Relaxed structures: Pbcn MgNb2O6(100) on Pca21 Bi2MoO6(120)

4 cells of MgNb2O6(100) on 1 of Bi2MoO6(120), with [010] along [001]; the film is strained by −2.6% and −3.7% in the plane and +3.2% along its normal. The learned potential PET-MAD placed the film on the substrate, for up to three pairs of terminations. DFT then relaxed up to 6 Å on each side of the interface, with the rest of the substrate held and the rest of the film rigid, and the same atoms of each slab alone.

The interface (32 Bi, 24 Mg, 16 Mo, 48 Nb and 240 O atoms), relaxed in r2SCAN+rVV10:
360
Lattice="5.4732 0 0 0 19.5393 0 0 0 56" pbc="T T F"
O 0.156 5.179 7.405
O 3.651 7.038 7.949
Mo 5.077 6.279 8.588
O 0.628 7.691 9.103
O 0.793 13.963 9.263
Bi 0.195 2.268 9.397
O 1.781 5.245 9.577
Bi 2.814 11.96 9.575
O 3.595 3.028 9.666
O 1.47 10.358 9.745
O 1.574 0.433 9.764
O 4.085 10.295 9.832
O 4.472 0.548 9.884
Bi 2.615 8.443 9.864
O 4.462 5.443 10.14
Bi 0.206 18.336 10.123
O 4.035 15.301 10.178
Mo 2.772 4.371 10.655
Mo 5.345 14.275 10.699
O 1.313 3.134 11.194
O 4.475 12.756 11.278
Bi 2.801 0.66 11.512
Bi 5.444 10.233 11.527
O 1.829 12.81 11.453
O 1.622 18.218 11.832
O 1.533 8.384 11.85
O 4.279 8.361 11.914
O 4.364 18.231 11.874
O 0.659 15.278 11.992
O 2.785 5.421 12.134
O 4.126 3.127 12.15
O 0.519 1.037 12.448
Bi 0.1 6.636 12.411
Bi 2.857 16.432 12.443
O 3.263 10.809 12.507
Mo 2.788 12.482 12.968
Mo 0.075 2.747 13.096
O 3.452 14.115 13.476
O 0.578 4.409 13.65
Bi 2.802 8.713 13.653
Bi 0.033 18.65 13.71
O 0.512 9.777 14.051
O 1.467 12.21 14.088
O 3.339 19.484 14.093
O 2.032 2.37 14.158
O 1.545 6.947 14.176
O 4.35 16.717 14.19
O 4.282 6.89 14.26
O 1.613 16.672 14.255
Bi 2.755 5.149 14.536
O 4.769 2.103 14.553
O 4.203 11.834 14.644
Bi 0.076 14.911 14.553
Mo 2.839 1.269 15.296
Mo 0.102 11.001 15.385
O 1.467 0.436 16.037
Bi 0.018 7.121 16.145
O 2.032 10.167 16.128
Bi 2.813 16.898 16.127
O 1.545 5.38 16.421
O 4.35 15.137 16.426
O 4.282 5.323 16.505
O 4.769 9.899 16.523
O 1.613 15.092 16.491
O 4.203 0.06 16.593
O 3.249 2.493 16.63
O 0.602 12.325 16.588
O 3.249 7.827 16.934
O 0.602 17.612 16.86
Bi 0.018 3.487 16.991
Bi 2.813 13.271 16.978
Mo 2.839 9.52 17.573
Mo 0.102 19.221 17.642
Bi 2.755 5.715 18.224
Bi 0.076 15.471 18.237
O 0.512 1.376 18.281
O 3.339 11.13 18.355
O 0.512 6.71 18.585
O 1.467 9.142 18.622
O 3.339 16.417 18.627
O 1.545 3.879 18.71
O 4.35 13.649 18.724
O 2.032 18.842 18.692
O 4.282 3.823 18.794
O 1.613 13.605 18.789
Bi 2.755 2.081 19.07
Bi 0.076 11.844 19.088
O 4.769 18.575 19.087
O 4.203 8.766 19.178
Mo 2.839 17.741 19.83
Mo 0.102 7.933 19.919
O 1.467 16.908 20.571
Bi 0.018 4.054 20.679
O 2.032 7.099 20.662
Bi 2.813 13.831 20.661
O 4.324 2.186 20.959
O 1.545 2.312 20.955
O 4.741 6.845 21.044
O 4.35 12.069 20.96
O 0.615 9.264 21.122
O 1.565 12.077 21.097
O 4.259 16.422 21.14
O 3.305 18.9 21.205
Bi 0.083 0.407 21.537
O 3.229 4.764 21.533
Bi 2.669 10.145 21.626
O 0.891 14.692 22.012
Mo 2.798 6.473 22.128
Mo 0.039 16.247 22.378
Bi 2.893 2.592 22.686
O 3.201 8.138 22.841
Bi 0.031 12.355 22.811
O 0.187 3.679 22.898
O 0.703 17.873 22.872
O 3.316 13.567 23.06
O 1.405 6.098 23.154
O 4.406 0.749 23.393
O 1.618 0.782 23.352
O 1.494 10.523 23.434
O 4.192 10.648 23.547
O 4.211 5.898 23.716
O 4.601 15.872 23.808
Bi 2.846 18.515 23.788
Bi 5.197 8.794 23.999
Mo 0.056 4.864 24.277
O 2.034 16.064 24.445
Mo 2.717 14.418 24.54
O 1.969 3.845 24.59
O 1.37 13.409 25.017
Bi 0.215 1.012 25.195
O 4.694 3.633 25.268
Bi 2.476 10.678 25.388
O 3.74 8.934 25.697
O 0.568 5.827 25.841
O 0.881 9.361 25.844
O 3.905 14.166 25.817
O 4.615 18.702 25.806
O 1.87 18.886 25.763
O 3.283 1.735 26.026
Mo 2.622 3.414 26.226
Bi 0.581 17.263 26.522
O 3.254 5.1 26.577
O 1.042 3.133 26.86
Bi 2.116 7.115 26.891
Mg 3.366 0.047 27.165
Mg 5.075 4.557 27.323
Mg 4.915 9.238 27.337
Mg 4.689 14.103 27.544
O 4.942 15.893 28.249
O 4.893 1.078 28.281
O 0.861 8.375 28.385
O 5.049 10.88 28.365
O 0.722 13.383 28.442
O 0.704 18.272 28.376
O 3.222 3.404 28.453
O 5.055 6.1 28.485
O 3.487 8.327 28.598
O 3.365 18.175 28.622
O 2.338 1.001 28.689
O 2.398 10.784 28.681
O 3.444 13.239 28.716
O 2.317 15.713 28.708
O 2.267 5.952 28.79
O 0.285 3.597 29.01
Nb 4.046 1.989 29.538
Nb 1.853 9.316 29.644
Nb 4.023 11.663 29.601
Nb 1.826 14.146 29.613
Nb 3.909 16.645 29.569
Nb 1.765 4.322 29.71
Nb 3.995 6.798 29.72
Nb 1.759 19.059 29.657
O 3.532 0.374 30.807
O 3.534 5.193 30.837
O 3.542 10.086 30.827
O 3.559 15.046 30.838
O 2.261 17.477 30.848
O 2.273 2.792 30.851
O 2.307 7.704 30.876
O 2.296 12.556 30.87
O 0.746 0.397 31.031
O 5.049 7.716 31.035
O 0.783 10.152 31.012
O 5.019 12.567 31.041
O 0.786 15.025 31.035
O 4.995 17.491 30.989
O 0.793 5.263 31.102
O 4.944 2.728 31.16
Nb 4.542 14.158 32.247
Nb 4.524 19.048 32.245
Nb 1.206 1.943 32.278
Nb 4.566 4.364 32.286
Nb 1.243 6.842 32.269
Nb 4.565 9.281 32.296
Nb 1.246 11.75 32.259
Nb 1.212 16.596 32.269
O 5.06 1.068 33.21
O 0.715 3.519 33.208
O 5.06 5.953 33.21
O 0.715 8.403 33.208
O 5.06 10.838 33.21
O 0.715 13.288 33.208
O 5.06 15.722 33.21
O 0.715 18.173 33.208
O 3.469 3.552 33.443
O 3.469 8.436 33.443
O 3.469 13.321 33.443
O 3.469 18.206 33.443
O 2.297 1.12 33.453
O 2.297 6.005 33.453
O 2.297 10.89 33.453
O 2.297 15.775 33.453
Mg 3.84 1.922 34.606
Mg 1.944 4.366 34.604
Mg 3.84 6.806 34.606
Mg 1.944 9.251 34.604
Mg 3.84 11.691 34.606
Mg 1.944 14.136 34.604
Mg 3.84 16.576 34.606
Mg 1.944 19.02 34.604
O 3.487 0.285 35.761
O 2.315 2.738 35.767
O 3.487 5.17 35.761
O 2.315 7.623 35.767
O 3.487 10.055 35.761
O 2.315 12.507 35.767
O 3.487 14.94 35.761
O 2.315 17.392 35.767
O 0.724 0.333 36.003
O 5.066 2.767 36.005
O 0.724 5.218 36.003
O 5.066 7.652 36.005
O 0.724 10.102 36.003
O 5.066 12.537 36.005
O 0.724 14.987 36.003
O 5.066 17.422 36.005
Nb 1.232 1.903 36.941
Nb 4.569 4.345 36.941
Nb 1.232 6.788 36.941
Nb 4.569 9.229 36.941
Nb 1.232 11.673 36.941
Nb 4.569 14.114 36.941
Nb 1.232 16.558 36.941
Nb 4.569 18.999 36.941
O 4.995 1.055 38.163
O 0.797 3.495 38.163
O 4.995 5.939 38.163
O 0.797 8.38 38.163
O 4.995 10.824 38.163
O 0.797 13.265 38.163
O 4.995 15.709 38.163
O 0.797 18.15 38.163
O 2.259 1.054 38.354
O 3.534 3.497 38.355
O 2.259 5.939 38.354
O 3.534 8.382 38.355
O 2.259 10.824 38.354
O 3.534 13.266 38.355
O 2.259 15.709 38.354
O 3.534 18.151 38.355
Nb 3.97 1.905 39.578
Nb 1.83 4.346 39.576
Nb 3.97 6.79 39.578
Nb 1.83 9.231 39.576
Nb 3.97 11.675 39.578
Nb 1.83 14.116 39.576
Nb 3.97 16.56 39.578
Nb 1.83 19.001 39.576
O 3.459 0.336 40.515
O 2.33 2.769 40.512
O 3.459 5.221 40.515
O 2.33 7.654 40.512
O 3.459 10.105 40.515
O 2.33 12.539 40.512
O 3.459 14.99 40.515
O 2.33 17.424 40.512
O 0.752 0.281 40.762
O 5.053 2.737 40.753
O 0.752 5.166 40.762
O 5.053 7.621 40.753
O 0.752 10.051 40.762
O 5.053 12.506 40.753
O 0.752 14.936 40.762
O 5.053 17.391 40.753
Mg 1.104 1.921 41.914
Mg 4.679 4.366 41.914
Mg 1.104 6.806 41.914
Mg 4.679 9.251 41.914
Mg 1.104 11.691 41.914
Mg 4.679 14.136 41.914
Mg 1.104 16.576 41.914
Mg 4.679 19.021 41.914
O 5.036 1.117 43.071
O 0.729 3.551 43.077
O 5.036 6.002 43.071
O 0.729 8.435 43.077
O 5.036 10.887 43.071
O 0.729 13.32 43.077
O 5.036 15.772 43.071
O 0.729 18.205 43.077
O 2.324 1.066 43.308
O 3.45 3.519 43.311
O 2.324 5.951 43.308
O 3.45 8.404 43.311
O 2.324 10.836 43.308
O 3.45 13.288 43.311
O 2.324 15.721 43.308
O 3.45 18.173 43.311
Nb 3.949 1.952 44.236
Nb 3.949 6.837 44.236
Nb 3.949 11.722 44.236
Nb 3.949 16.607 44.236
Nb 1.819 4.372 44.259
Nb 1.819 9.257 44.259
Nb 1.819 14.142 44.259
Nb 1.819 19.026 44.259
O 3.546 0.373 45.456
O 2.257 2.78 45.492
O 3.546 5.258 45.456
O 2.257 7.665 45.492
O 3.546 10.143 45.456
O 2.257 12.549 45.492
O 3.546 15.028 45.456
O 2.257 17.434 45.492
O 0.892 0.318 45.743
O 5.011 2.758 45.65
O 0.892 5.203 45.743
O 5.011 7.643 45.65
O 0.892 10.088 45.743
O 5.011 12.528 45.65
O 0.892 14.973 45.743
O 5.011 17.413 45.65
Nb 4.564 4.348 46.803
Nb 4.564 9.233 46.803
Nb 4.564 14.118 46.803
Nb 4.564 19.003 46.803
Nb 1.336 1.915 47.015
Nb 1.336 6.799 47.015
Nb 1.336 11.684 47.015
Nb 1.336 16.569 47.015
O 5.259 0.84 47.898
O 3.291 3.723 47.9
O 5.259 5.725 47.898
O 3.291 8.608 47.9
O 5.259 10.61 47.898
O 3.291 13.492 47.9
O 5.259 15.495 47.898
O 3.291 18.377 47.9
O 0.408 3.21 48.015
O 0.408 8.095 48.015
O 0.408 12.98 48.015
O 0.408 17.865 48.015
O 2.485 1.294 48.226
O 2.485 6.179 48.226
O 2.485 11.064 48.226
O 2.485 15.949 48.226
Mg 4.145 2.181 48.594
Mg 4.145 7.066 48.594
Mg 4.145 11.95 48.594
Mg 4.145 16.835 48.594

The strained slab of Pbcn MgNb2O6(100) alone (24 Mg, 48 Nb and 144 O atoms), relaxed in r2SCAN+rVV10:
216
Lattice="5.4732 0 0 0 19.5393 0 0 0 34.56" pbc="T T F"
Mg 4.339 4.617 6.92
Mg 4.339 9.502 6.919
Mg 4.339 14.387 6.919
Mg 4.339 19.271 6.919
O 0.522 3.716 7.334
O 0.522 8.601 7.334
O 0.522 13.486 7.334
O 0.522 18.371 7.334
O 2.614 0.758 7.53
O 2.614 5.643 7.53
O 2.614 10.528 7.529
O 2.614 15.412 7.53
O 5.209 1.264 7.645
O 3.231 3.272 7.635
O 5.209 6.149 7.645
O 3.231 8.157 7.635
O 5.209 11.034 7.645
O 3.231 13.042 7.635
O 5.209 15.919 7.645
O 3.231 17.927 7.635
Nb 1.674 4.351 8.537
Nb 1.674 9.236 8.537
Nb 1.674 14.121 8.537
Nb 1.674 19.006 8.537
Nb 3.937 1.905 8.735
Nb 3.937 6.79 8.735
Nb 3.937 11.675 8.735
Nb 3.937 16.559 8.735
O 2.141 2.764 9.796
O 2.141 7.649 9.796
O 2.141 12.534 9.796
O 2.141 17.419 9.796
O 3.475 0.325 9.893
O 3.475 5.21 9.893
O 3.475 10.095 9.893
O 3.475 14.98 9.893
O 0.758 0.343 10.055
O 4.955 2.816 10.088
O 0.758 5.228 10.055
O 4.955 7.701 10.088
O 0.758 10.112 10.055
O 4.955 12.586 10.088
O 0.758 14.997 10.055
O 4.955 17.471 10.088
Nb 1.204 1.933 11.283
Nb 4.539 4.39 11.3
Nb 1.204 6.818 11.283
Nb 4.539 9.275 11.3
Nb 1.204 11.703 11.283
Nb 4.539 14.16 11.3
Nb 1.204 16.587 11.283
Nb 4.539 19.045 11.3
O 5.049 1.063 12.231
O 0.703 3.514 12.229
O 5.049 5.948 12.231
O 0.703 8.399 12.229
O 5.049 10.833 12.231
O 0.703 13.284 12.229
O 5.049 15.718 12.231
O 0.703 18.169 12.229
O 2.285 1.116 12.474
O 3.457 3.547 12.464
O 2.285 6 12.474
O 3.457 8.432 12.464
O 2.285 10.885 12.474
O 3.457 13.317 12.464
O 2.285 15.77 12.474
O 3.457 18.201 12.464
Mg 3.829 1.917 13.627
Mg 1.932 4.361 13.625
Mg 3.829 6.802 13.627
Mg 1.932 9.246 13.625
Mg 3.829 11.687 13.627
Mg 1.932 14.131 13.625
Mg 3.829 16.572 13.627
Mg 1.932 19.016 13.625
O 3.475 0.28 14.782
O 2.304 2.733 14.788
O 3.475 5.165 14.782
O 2.304 7.618 14.788
O 3.475 10.05 14.782
O 2.304 12.503 14.788
O 3.475 14.935 14.782
O 2.304 17.388 14.788
O 0.712 0.328 15.024
O 5.055 2.763 15.026
O 0.712 5.213 15.024
O 5.055 7.647 15.026
O 0.712 10.098 15.024
O 5.055 12.532 15.026
O 0.712 14.983 15.024
O 5.055 17.417 15.026
Nb 1.221 1.899 15.962
Nb 4.558 4.34 15.962
Nb 1.221 6.784 15.962
Nb 4.558 9.225 15.962
Nb 1.221 11.668 15.962
Nb 4.558 14.11 15.962
Nb 1.221 16.553 15.962
Nb 4.558 18.994 15.962
O 4.984 1.05 17.184
O 0.785 3.491 17.184
O 4.984 5.935 17.184
O 0.785 8.376 17.184
O 4.984 10.82 17.184
O 0.785 13.26 17.184
O 4.984 15.704 17.184
O 0.785 18.145 17.184
O 2.247 1.05 17.375
O 3.523 3.492 17.376
O 2.247 5.934 17.375
O 3.523 8.377 17.376
O 2.247 10.819 17.375
O 3.523 13.262 17.376
O 2.247 15.704 17.375
O 3.523 18.147 17.376
Nb 3.959 1.901 18.599
Nb 1.818 4.341 18.597
Nb 3.959 6.785 18.599
Nb 1.818 9.226 18.597
Nb 3.959 11.67 18.599
Nb 1.818 14.111 18.597
Nb 3.959 16.555 18.599
Nb 1.818 18.996 18.597
O 3.448 0.331 19.536
O 2.319 2.765 19.533
O 3.448 5.216 19.536
O 2.319 7.65 19.533
O 3.448 10.101 19.536
O 2.319 12.535 19.533
O 3.448 14.986 19.536
O 2.319 17.419 19.533
O 0.74 0.277 19.783
O 5.042 2.732 19.774
O 0.74 5.162 19.783
O 5.042 7.617 19.774
O 0.74 10.046 19.783
O 5.042 12.502 19.774
O 0.74 14.931 19.783
O 5.042 17.387 19.774
Mg 1.093 1.917 20.935
Mg 4.668 4.362 20.935
Mg 1.093 6.802 20.935
Mg 4.668 9.246 20.935
Mg 1.093 11.687 20.935
Mg 4.668 14.131 20.935
Mg 1.093 16.571 20.935
Mg 4.668 19.016 20.935
O 5.024 1.113 22.092
O 0.718 3.546 22.098
O 5.024 5.997 22.092
O 0.718 8.431 22.098
O 5.024 10.882 22.092
O 0.718 13.316 22.098
O 5.024 15.767 22.092
O 0.718 18.201 22.098
O 2.313 1.062 22.329
O 3.439 3.514 22.332
O 2.313 5.947 22.329
O 3.439 8.399 22.332
O 2.313 10.831 22.329
O 3.439 13.284 22.332
O 2.313 15.716 22.329
O 3.439 18.169 22.332
Nb 3.938 1.947 23.257
Nb 1.808 4.367 23.28
Nb 3.938 6.832 23.257
Nb 1.808 9.252 23.28
Nb 3.938 11.717 23.257
Nb 1.808 14.137 23.28
Nb 3.938 16.602 23.257
Nb 1.808 19.022 23.28
O 3.534 0.369 24.477
O 2.246 2.775 24.513
O 3.534 5.254 24.477
O 2.246 7.66 24.513
O 3.534 10.138 24.477
O 2.246 12.545 24.513
O 3.534 15.023 24.477
O 2.246 17.43 24.513
O 5 2.753 24.671
O 5 7.638 24.671
O 5 12.523 24.671
O 5 17.408 24.671
O 0.88 0.314 24.764
O 0.88 5.198 24.764
O 0.88 10.083 24.764
O 0.88 14.968 24.764
Nb 4.553 4.344 25.824
Nb 4.553 9.229 25.824
Nb 4.553 14.113 25.824
Nb 4.553 18.998 25.824
Nb 1.325 1.91 26.036
Nb 1.325 6.795 26.036
Nb 1.325 11.68 26.036
Nb 1.325 16.564 26.036
O 5.248 0.836 26.919
O 3.28 3.718 26.921
O 5.248 5.72 26.919
O 3.28 8.603 26.921
O 5.248 10.605 26.919
O 3.28 13.488 26.921
O 5.248 15.49 26.919
O 3.28 18.373 26.921
O 0.397 3.206 27.036
O 0.397 8.091 27.036
O 0.397 12.975 27.036
O 0.397 17.86 27.036
O 2.474 1.29 27.247
O 2.474 6.174 27.247
O 2.474 11.059 27.247
O 2.474 15.944 27.247
Mg 4.134 2.176 27.615
Mg 4.134 7.061 27.615
Mg 4.134 11.946 27.615
Mg 4.134 16.831 27.615

The interface (32 Bi, 24 Mg, 16 Mo, 48 Nb and 240 O atoms), relaxed in r2SCAN+rVV10:
360
Lattice="5.4732 0 0 0 19.5393 0 0 0 56" pbc="T T F"
O 0.053 4.756 7.238
O 3.949 7.05 7.431
Bi 0.393 9.632 7.903
Mo 5.235 6.16 8.171
O 0.997 7.616 8.15
Bi 0.252 2.236 9.127
O 0.563 13.895 9.111
O 1.814 5.393 9.323
O 1.804 10.002 9.317
O 3.712 3.267 9.382
O 4.542 9.585 9.487
O 1.604 0.465 9.555
O 4.474 0.601 9.64
O 4.536 5.757 9.796
Bi 2.831 8.184 9.892
Bi 0.222 18.354 9.904
O 3.888 15.178 10.203
Mo 2.758 4.421 10.406
Mo 5.296 14.213 10.608
O 1.367 3.258 10.902
O 1.827 13.014 11.345
Bi 2.857 0.572 11.352
Bi 5.406 10.252 11.459
O 4.615 12.747 11.469
O 1.609 18.23 11.603
O 4.365 18.286 11.62
O 1.493 8.42 11.69
O 2.952 5.499 11.846
O 4.227 8.393 11.809
O 0.664 15.398 11.77
O 4.144 3.149 11.922
O 0.559 1.127 12.183
O 3.229 10.775 12.239
Bi 2.798 16.29 12.201
Bi 0.072 6.602 12.284
Mo 2.772 12.544 12.696
Mo 0.07 2.737 12.897
O 3.346 14.204 13.346
O 0.607 4.431 13.408
Bi 2.738 8.821 13.509
Bi 0.043 18.538 13.498
O 0.512 9.777 13.846
O 1.467 12.21 13.883
O 3.339 19.484 13.888
O 2.032 2.37 13.953
O 1.545 6.947 13.971
O 4.35 16.717 13.985
O 4.282 6.89 14.055
O 1.613 16.672 14.05
O 4.769 2.103 14.348
Bi 2.755 5.149 14.331
Bi 0.076 14.911 14.348
O 4.203 11.834 14.439
Mo 2.839 1.269 15.091
Mo 0.102 11.001 15.18
O 1.467 0.436 15.832
Bi 0.018 7.121 15.94
O 2.032 10.167 15.923
Bi 2.813 16.898 15.922
O 1.545 5.38 16.216
O 4.35 15.137 16.221
O 4.282 5.323 16.299
O 4.769 9.899 16.318
O 1.613 15.092 16.286
O 4.203 0.06 16.388
O 3.249 2.493 16.425
O 0.602 12.325 16.383
O 3.249 7.827 16.729
O 0.602 17.612 16.655
Bi 0.018 3.487 16.786
Bi 2.813 13.271 16.773
Mo 2.839 9.52 17.368
Mo 0.102 19.221 17.437
Bi 2.755 5.715 18.019
Bi 0.076 15.471 18.032
O 0.512 1.376 18.076
O 3.339 11.13 18.15
O 0.512 6.71 18.38
O 1.467 9.142 18.417
O 3.339 16.417 18.422
O 1.545 3.879 18.506
O 4.35 13.649 18.519
O 2.032 18.842 18.487
O 4.282 3.823 18.589
O 1.613 13.605 18.584
Bi 2.755 2.081 18.865
Bi 0.076 11.844 18.883
O 4.769 18.575 18.882
O 4.203 8.766 18.973
Mo 2.839 17.741 19.625
Mo 0.102 7.933 19.714
O 1.467 16.908 20.366
Bi 0.018 4.054 20.474
O 2.032 7.099 20.457
Bi 2.813 13.831 20.457
O 1.545 2.312 20.75
O 4.3 2.241 20.784
O 4.743 6.85 20.83
O 4.35 12.069 20.755
O 0.629 9.271 20.912
O 4.223 16.462 20.876
O 1.596 12.06 20.951
O 3.242 18.961 20.962
Bi 5.457 0.43 21.262
O 3.235 4.785 21.364
Bi 2.679 10.05 21.464
O 0.77 14.569 21.472
Mo 2.835 6.496 21.944
Mo 0.002 16.134 22.098
Bi 2.745 2.682 22.515
Bi 0.127 12.363 22.556
O 0.466 17.859 22.575
O 0.485 3.772 22.68
O 3.272 8.182 22.665
O 1.491 0.806 22.987
O 1.526 6.157 23.047
O 4.27 0.661 23.149
O 1.461 10.525 23.25
Bi 2.588 18.477 23.296
O 4.196 10.664 23.433
O 4.52 15.47 23.363
O 4.33 5.943 23.498
O 1.807 15.981 23.708
O 2.612 13.221 23.843
Bi 5.217 8.834 24.017
Mo 0.082 4.84 24.152
O 1.943 3.631 24.568
Mo 2.297 14.679 24.815
Bi 0.034 0.888 24.868
O 4.561 3.608 24.881
O 1.493 18.803 25.139
Bi 2.607 10.825 25.153
O 0.618 5.733 25.705
O 3.904 9.207 25.759
O 1.039 9.452 25.776
O 0.877 14.339 25.806
O 3.563 15.131 25.98
O 4.25 18.973 26.004
Mo 2.602 3.43 26.237
O 3.582 1.98 26.529
O 3.274 5.036 26.702
Bi 2.54 17.854 26.795
O 1.029 3.118 26.924
Bi 1.972 7.33 27.066
Mg 5.221 4.825 27.448
Mg 5.26 9.777 27.362
Mg 5.061 14.794 27.359
Mg 4.767 0.419 27.671
O 1.177 19.015 28.059
O 0.099 6.782 28.198
O 5.464 11.479 28.35
O 5.271 16.512 28.392
O 1.366 9.043 28.488
O 3.782 13.899 28.691
O 0.864 13.974 28.729
O 3.664 18.747 28.732
O 4.039 9.018 28.784
O 2.894 11.461 28.837
O 3.998 4.02 28.911
O 1.135 4.528 28.867
O 2.952 6.638 28.907
O 2.659 16.302 28.895
O 0.221 1.507 29.011
O 2.898 1.643 28.98
Nb 2.019 0.204 29.633
Nb 4.582 12.418 29.596
Nb 4.65 7.487 29.703
Nb 2.183 14.693 29.714
Nb 2.413 9.966 29.752
Nb 4.332 17.183 29.765
Nb 2.462 4.997 29.889
Nb 4.508 2.516 29.961
O 4.208 5.944 30.938
O 4.144 10.794 30.914
O 2.627 18.142 30.898
O 2.933 8.362 30.997
O 2.808 13.206 30.968
O 4.015 15.671 31.003
O 5.469 18.182 31.018
O 3.966 1.01 31.145
O 2.831 3.449 31.084
O 0.155 8.368 31.108
O 0.085 3.462 31.236
O 1.402 5.954 31.225
O 1.358 10.786 31.155
O 0.061 13.207 31.178
O 1.273 15.661 31.187
O 1.292 1.003 31.251
Nb 5.095 0.133 32.403
Nb 1.741 2.562 32.446
Nb 5.128 5.058 32.447
Nb 1.845 7.534 32.38
Nb 5.091 9.946 32.39
Nb 1.784 12.387 32.391
Nb 5.088 14.793 32.38
Nb 1.756 17.234 32.395
O 0.134 1.719 33.346
O 1.262 4.17 33.344
O 0.134 6.604 33.346
O 1.262 9.055 33.344
O 0.134 11.489 33.346
O 1.262 13.94 33.344
O 0.134 16.374 33.346
O 1.262 18.825 33.344
O 2.844 1.772 33.589
O 4.016 4.203 33.579
O 2.844 6.657 33.589
O 4.016 9.088 33.579
O 2.844 11.541 33.589
O 4.016 13.973 33.579
O 2.844 16.426 33.589
O 4.016 18.858 33.579
Mg 2.49 0.133 34.74
Mg 4.387 2.573 34.742
Mg 2.49 5.017 34.74
Mg 4.387 7.458 34.742
Mg 2.49 9.902 34.74
Mg 4.387 12.343 34.742
Mg 2.49 14.787 34.74
Mg 4.387 17.227 34.742
O 4.034 0.936 35.897
O 2.862 3.389 35.904
O 4.034 5.821 35.897
O 2.862 8.274 35.904
O 4.034 10.706 35.897
O 2.862 13.159 35.904
O 4.034 15.591 35.897
O 2.862 18.044 35.904
O 1.271 0.984 36.139
O 0.14 3.419 36.142
O 1.271 5.869 36.139
O 0.14 8.303 36.142
O 1.271 10.754 36.139
O 0.14 13.188 36.142
O 1.271 15.639 36.139
O 0.14 18.073 36.142
Nb 5.116 0.111 37.077
Nb 1.779 2.555 37.077
Nb 5.116 4.996 37.077
Nb 1.779 7.44 37.077
Nb 5.116 9.881 37.077
Nb 1.779 12.324 37.077
Nb 5.116 14.766 37.077
Nb 1.779 17.209 37.077
O 0.069 1.706 38.3
O 1.344 4.147 38.3
O 0.069 6.591 38.3
O 1.344 9.031 38.3
O 0.069 11.476 38.3
O 1.344 13.916 38.3
O 0.069 16.36 38.3
O 1.344 18.801 38.3
O 2.806 1.706 38.49
O 4.081 4.148 38.492
O 2.806 6.59 38.49
O 4.081 9.033 38.492
O 2.806 11.475 38.49
O 4.081 13.918 38.492
O 2.806 16.36 38.49
O 4.081 18.803 38.492
Nb 2.377 0.113 39.712
Nb 4.517 2.557 39.714
Nb 2.377 4.997 39.712
Nb 4.517 7.441 39.714
Nb 2.377 9.882 39.712
Nb 4.517 12.326 39.714
Nb 2.377 14.767 39.712
Nb 4.517 17.211 39.714
O 2.877 3.421 40.648
O 2.877 8.306 40.648
O 2.877 13.191 40.648
O 2.877 18.075 40.648
O 4.006 0.987 40.652
O 4.006 5.872 40.652
O 4.006 10.757 40.652
O 4.006 15.642 40.652
O 1.299 0.933 40.898
O 0.127 3.388 40.889
O 1.299 5.818 40.898
O 0.127 8.273 40.889
O 1.299 10.702 40.898
O 0.127 13.158 40.889
O 1.299 15.587 40.898
O 0.127 18.043 40.889
Mg 1.651 2.573 42.05
Mg 1.651 7.458 42.05
Mg 1.651 12.342 42.05
Mg 1.651 17.227 42.05
Mg 5.226 0.133 42.051
Mg 5.226 5.017 42.051
Mg 5.226 9.902 42.051
Mg 5.226 14.787 42.051
O 0.11 1.769 43.208
O 1.276 4.202 43.213
O 0.11 6.653 43.208
O 1.276 9.087 43.213
O 0.11 11.538 43.208
O 1.276 13.972 43.213
O 0.11 16.423 43.208
O 1.276 18.857 43.213
O 2.871 1.718 43.445
O 3.997 4.17 43.447
O 2.871 6.603 43.445
O 3.997 9.055 43.447
O 2.871 11.487 43.445
O 3.997 13.94 43.447
O 2.871 16.372 43.445
O 3.997 18.825 43.447
Nb 2.366 0.139 44.396
Nb 4.496 2.603 44.372
Nb 2.366 5.023 44.396
Nb 4.496 7.488 44.372
Nb 2.366 9.908 44.396
Nb 4.496 12.373 44.372
Nb 2.366 14.793 44.396
Nb 4.496 17.258 44.372
O 4.093 1.025 45.592
O 2.804 3.431 45.628
O 4.093 5.91 45.592
O 2.804 8.316 45.628
O 4.093 10.794 45.592
O 2.804 13.201 45.628
O 4.093 15.679 45.592
O 2.804 18.085 45.628
O 0.085 3.409 45.786
O 0.085 8.294 45.786
O 0.085 13.179 45.786
O 0.085 18.064 45.786
O 1.439 0.97 45.88
O 1.439 5.854 45.88
O 1.439 10.739 45.88
O 1.439 15.624 45.88
Nb 5.111 0.115 46.94
Nb 5.111 5 46.94
Nb 5.111 9.884 46.94
Nb 5.111 14.769 46.94
Nb 1.883 2.566 47.151
Nb 1.883 7.451 47.151
Nb 1.883 12.336 47.151
Nb 1.883 17.22 47.151
O 0.333 1.492 48.034
O 3.838 4.374 48.036
O 0.333 6.376 48.034
O 3.838 9.259 48.036
O 0.333 11.261 48.034
O 3.838 14.144 48.036
O 0.333 16.146 48.034
O 3.838 19.029 48.036
O 0.955 3.862 48.152
O 0.955 8.746 48.152
O 0.955 13.631 48.152
O 0.955 18.516 48.152
O 3.032 1.945 48.362
O 3.032 6.83 48.362
O 3.032 11.715 48.362
O 3.032 16.6 48.362
Mg 4.692 2.832 48.73
Mg 4.692 7.717 48.73
Mg 4.692 12.602 48.73
Mg 4.692 17.487 48.73
